Relaxed structures: Fm-3m Ir2P(111) on P63mc AlN(10-10)

7 cells of Ir2P(111) on 6 of AlN(10-10), with [12-3] along [0001]; the film is strained by +3.8% and −3.9% in the plane and +0.6% along its normal. The learned potential PET-MAD placed the film on the substrate, for up to three pairs of terminations. DFT then relaxed up to 6 Å on each side of the interface, with the rest of the substrate held and the rest of the film rigid, and the same atoms of each slab alone.

The interface (84 Al, 56 Ir, 84 N and 28 P atoms), relaxed in r2SCAN+rVV10:
252
Lattice="0 9.9436 0 -9.3047 -4.9718 0 0 0 43.2" pbc="T T F"
N -6.205 -1.884 6.6
N -6.205 3.088 6.6
N -3.103 3.088 6.6
N -0.002 3.088 6.6
N -3.103 8.06 6.6
N -0.002 8.06 6.6
Al -6.206 -0.134 6.796
Al -3.104 -0.134 6.796
Al -6.206 4.838 6.796
Al -3.104 4.838 6.796
Al -0.003 4.838 6.796
Al -0.003 9.81 6.796
Al -7.755 -2.468 7.366
Al -4.653 -2.468 7.366
N -7.756 0.605 7.429
N -4.655 0.605 7.429
N -1.553 0.605 7.429
Al -7.755 2.504 7.366
Al -4.653 2.504 7.366
Al -1.552 2.504 7.366
N -7.756 5.576 7.429
N -4.655 5.576 7.429
N -1.553 5.576 7.429
Al -1.552 7.476 7.366
N -7.755 -1.907 9.24
N -4.654 -1.907 9.24
N -7.755 3.065 9.24
N -4.654 3.065 9.24
N -1.552 3.065 9.24
N -1.552 8.037 9.24
Al -7.755 -0.022 9.276
Al -4.654 -0.023 9.276
Al -1.552 -0.022 9.276
Al -7.755 4.949 9.276
Al -4.654 4.949 9.276
Al -1.552 4.949 9.276
Al -6.204 -2.482 10.122
N -6.205 0.586 10.126
N -3.103 0.586 10.126
N -0.002 0.586 10.126
Al -6.204 2.49 10.122
Al -3.103 2.49 10.122
Al -0.001 2.49 10.122
N -6.205 5.558 10.126
N -3.103 5.558 10.126
N -0.002 5.558 10.126
Al -3.103 7.461 10.122
Al -0.001 7.461 10.122
N -6.203 -1.906 11.92
Al -6.203 -0.008 11.92
Al -3.102 -0.008 11.92
N -6.203 3.066 11.92
N -3.102 3.066 11.92
N 0 3.066 11.92
Al -6.203 4.963 11.92
Al -3.102 4.963 11.92
Al 0 4.963 11.92
N -3.102 8.038 11.92
N 0 8.038 11.92
Al 0 9.935 11.92
Al -7.754 -2.494 12.816
N -7.754 0.58 12.816
N -4.652 0.58 12.816
N -1.551 0.58 12.816
Al -7.754 2.478 12.816
Al -4.652 2.478 12.816
Al -1.551 2.478 12.816
N -7.754 5.552 12.816
N -4.652 5.552 12.816
N -1.551 5.552 12.816
Al -4.652 7.449 12.816
Al -1.551 7.449 12.816
N -7.754 -1.906 14.607
N -4.652 -1.906 14.607
Al -7.754 -0.008 14.607
Al -4.652 -0.008 14.607
Al -1.551 -0.008 14.607
N -7.754 3.066 14.607
N -4.652 3.066 14.607
N -1.551 3.066 14.607
Al -7.754 4.963 14.607
Al -4.652 4.963 14.607
Al -1.551 4.963 14.607
N -1.551 8.038 14.607
Al -6.203 -2.494 15.502
N -6.203 0.58 15.502
N -3.102 0.58 15.502
N 0 0.58 15.502
Al -6.203 2.477 15.502
Al -3.102 2.478 15.502
Al 0 2.478 15.502
N -6.203 5.552 15.502
N -3.102 5.552 15.502
N 0 5.552 15.502
Al -3.102 7.449 15.502
Al 0 7.449 15.502
N -6.203 -1.906 17.293
Al -6.203 -0.008 17.293
Al -3.102 -0.008 17.293
N -6.203 3.066 17.293
N -3.102 3.066 17.293
N 0 3.066 17.293
Al -6.203 4.963 17.293
Al -3.102 4.963 17.293
Al 0 4.963 17.293
N -3.102 8.038 17.293
N 0 8.038 17.293
Al 0 9.935 17.293
Al -7.754 -2.494 18.188
N -7.754 0.58 18.188
N -4.652 0.58 18.188
N -1.551 0.58 18.188
Al -7.754 2.478 18.188
Al -4.652 2.478 18.188
Al -1.551 2.478 18.188
N -7.754 5.552 18.188
N -4.652 5.552 18.188
N -1.551 5.552 18.188
Al -4.652 7.449 18.188
Al -1.551 7.449 18.188
N -7.774 -1.896 19.977
N -4.66 -1.902 19.977
Al -7.763 -0.001 19.997
Al -4.649 -0.005 19.994
Al -1.55 0.004 19.994
N -7.745 3.064 19.982
N -4.637 3.066 19.967
N -1.558 3.073 19.975
Al -7.76 4.967 19.967
Al -4.642 4.962 19.965
Al -1.561 4.967 20.004
N -1.555 8.042 19.971
Al -6.171 2.455 20.844
N -6.201 5.561 20.808
Al -0.005 7.44 20.837
N -9.293 -4.37 20.884
Al -6.224 -2.486 20.855
N -6.204 0.574 20.89
N -3.096 0.592 20.903
Al -3.096 2.485 20.876
Al -0.018 2.496 20.875
N -3.121 5.545 20.911
N -0.012 5.549 20.919
Al -3.111 7.44 20.851
N -6.27 -1.88 22.642
N -9.299 3.131 22.605
N -6.106 3.066 22.629
Al -6.166 4.956 22.564
N -3.111 8.06 22.62
Al -9.253 -4.934 22.693
Al -6.23 -0.001 22.727
Al -3.095 -0.012 22.714
N -3.103 3.076 22.672
N -0.066 3.084 22.687
Al -3.17 4.976 22.757
Al -0.024 4.991 22.779
Al -7.724 2.526 23.345
Al -1.546 7.512 23.443
Al -7.799 -2.497 23.538
Al -4.687 -2.465 23.485
N -7.764 0.699 23.542
N -7.646 5.57 23.498
N -1.605 5.651 23.537
N -4.66 0.48 23.603
N -1.506 0.586 23.575
Al -4.599 2.374 23.61
Al -1.601 2.464 23.632
N -4.76 5.621 23.551
Ir -6.276 5.352 25.253
Ir -4.731 -0.869 25.455
Ir -0.954 -0.315 25.452
Ir -7.523 1.827 25.63
Ir -2.146 6.185 25.569
Ir -8.705 -1.678 25.765
Ir -3.44 2.723 25.833
P -8.337 -3.815 26.332
P -6.868 -0.299 26.294
P -5.792 3.352 26.277
P -1.602 4.027 26.287
P -0.389 7.573 26.301
P -3.046 0.519 26.378
P -4.288 7.014 26.364
Ir -6.449 -2.431 27.088
Ir -7.981 4.038 27.087
Ir -4.158 4.91 27.09
Ir -5.277 1.246 27.181
Ir -1.225 1.84 27.178
Ir -0.011 5.485 27.242
Ir -2.597 8.314 27.21
Ir -1.895 4.107 28.64
Ir -8.345 -3.681 28.709
Ir -7.087 -0.2 28.659
Ir -3.111 0.584 28.733
Ir -5.814 3.446 28.717
Ir -0.43 7.707 28.746
Ir -4.42 6.998 28.815
P -7.99 4.139 29.547
P -4.024 4.848 29.532
P -6.639 -2.259 29.56
P -5.375 1.31 29.554
P -1.391 2.026 29.555
P -0.044 5.571 29.572
P -2.662 8.415 29.584
Ir -8.935 -1.532 30.31
Ir -0.899 -0.082 30.346
Ir -7.559 1.992 30.329
Ir -3.611 2.73 30.345
Ir -2.221 6.265 30.338
Ir -4.904 -0.792 30.359
Ir -6.222 5.567 30.368
Ir -6.72 -2.161 31.951
Ir -2.732 -1.45 31.951
Ir -5.391 1.391 31.951
Ir -1.403 2.101 31.951
Ir -8.049 4.232 31.951
Ir -4.062 4.942 31.951
Ir -0.074 5.652 31.951
P -8.945 -1.444 32.742
P -4.957 -0.733 32.742
P -0.969 -0.023 32.742
P -7.615 2.108 32.742
P -3.628 2.818 32.742
P -6.286 5.659 32.742
P -2.299 6.369 32.742
Ir -8.52 -3.554 33.571
Ir -7.19 -0.003 33.571
Ir -3.202 0.708 33.571
Ir -5.861 3.549 33.571
Ir -1.873 4.259 33.571
Ir -4.532 7.1 33.571
Ir -0.544 7.81 33.571
Ir -9.016 -1.333 35.101
Ir -5.028 -0.622 35.101
Ir -1.04 0.088 35.101
Ir -7.687 2.219 35.101
Ir -3.699 2.929 35.101
Ir -6.357 5.77 35.101
Ir -2.37 6.48 35.101
P -8.607 -3.428 36.026
P -7.278 0.123 36.026
P -3.29 0.833 36.026
P -5.948 3.674 36.026
P -1.961 4.385 36.026
P -4.619 7.226 36.026
P -0.631 7.936 36.026
Ir -6.825 -2.019 36.667
Ir -2.837 -1.309 36.667
Ir -5.496 1.532 36.667
Ir -1.508 2.242 36.667
Ir -8.154 4.373 36.667
Ir -4.167 5.083 36.667
Ir -0.179 5.793 36.667

The strained slab of Fm-3m Ir2P(111) alone (56 Ir and 28 P atoms), relaxed in r2SCAN+rVV10:
84
Lattice="0 9.9436 0 -9.3047 -4.9718 0 0 0 25.6" pbc="T T F"
Ir -8.825 -1.637 7.279
Ir -4.837 -0.927 7.279
Ir -0.85 -0.217 7.279
Ir -7.496 1.914 7.279
Ir -3.508 2.624 7.279
Ir -6.167 5.465 7.279
Ir -2.179 6.176 7.279
P -8.386 -3.765 7.986
P -7.056 -0.214 7.986
P -3.068 0.496 7.986
P -5.727 3.337 7.986
P -1.74 4.048 7.986
P -4.398 6.889 7.986
P -0.41 7.599 7.986
Ir -6.623 -2.333 8.812
Ir -9.282 0.508 8.813
Ir -5.294 1.219 8.813
Ir -1.306 1.929 8.812
Ir -7.952 4.06 8.812
Ir -3.965 4.77 8.812
Ir -2.636 8.321 8.813
Ir -8.445 -3.678 10.369
Ir -7.116 -0.127 10.369
Ir -3.128 0.584 10.369
Ir -5.787 3.425 10.369
Ir -1.8 4.135 10.37
Ir -4.458 6.976 10.369
Ir -0.47 7.686 10.369
P -6.695 -2.241 11.206
P -5.366 1.31 11.206
P -1.378 2.021 11.206
P -8.024 4.152 11.206
P -4.037 4.862 11.206
P -0.049 5.572 11.207
P -2.708 8.413 11.206
Ir -8.916 -1.524 11.989
Ir -4.929 -0.814 11.989
Ir -0.941 -0.103 11.989
Ir -7.587 2.027 11.989
Ir -3.6 2.737 11.989
Ir -6.258 5.579 11.989
Ir -2.27 6.289 11.989
Ir -6.745 -2.146 13.598
Ir -2.757 -1.435 13.598
Ir -5.416 1.405 13.598
Ir -1.428 2.116 13.598
Ir -8.074 4.247 13.598
Ir -4.086 4.957 13.598
Ir -0.099 5.667 13.598
P -8.97 -1.429 14.39
P -4.982 -0.718 14.39
P -0.994 -0.008 14.39
P -7.64 2.123 14.39
P -3.652 2.833 14.39
P -6.311 5.674 14.39
P -2.323 6.384 14.39
Ir -8.544 -3.539 15.218
Ir -7.215 0.012 15.218
Ir -3.227 0.723 15.218
Ir -5.886 3.564 15.218
Ir -1.898 4.274 15.218
Ir -4.556 7.115 15.218
Ir -0.569 7.825 15.218
Ir -9.041 -1.318 16.748
Ir -5.053 -0.608 16.748
Ir -1.065 0.103 16.748
Ir -7.711 2.233 16.748
Ir -3.724 2.944 16.748
Ir -6.382 5.785 16.748
Ir -2.394 6.495 16.748
P -8.632 -3.413 17.673
P -7.302 0.138 17.673
P -3.315 0.848 17.673
P -5.973 3.689 17.673
P -1.985 4.4 17.673
P -4.644 7.241 17.673
P -0.656 7.951 17.673
Ir -6.85 -2.004 18.314
Ir -2.862 -1.294 18.314
Ir -5.52 1.547 18.314
Ir -1.533 2.257 18.314
Ir -8.179 4.388 18.314
Ir -4.191 5.098 18.314
Ir -0.203 5.808 18.314
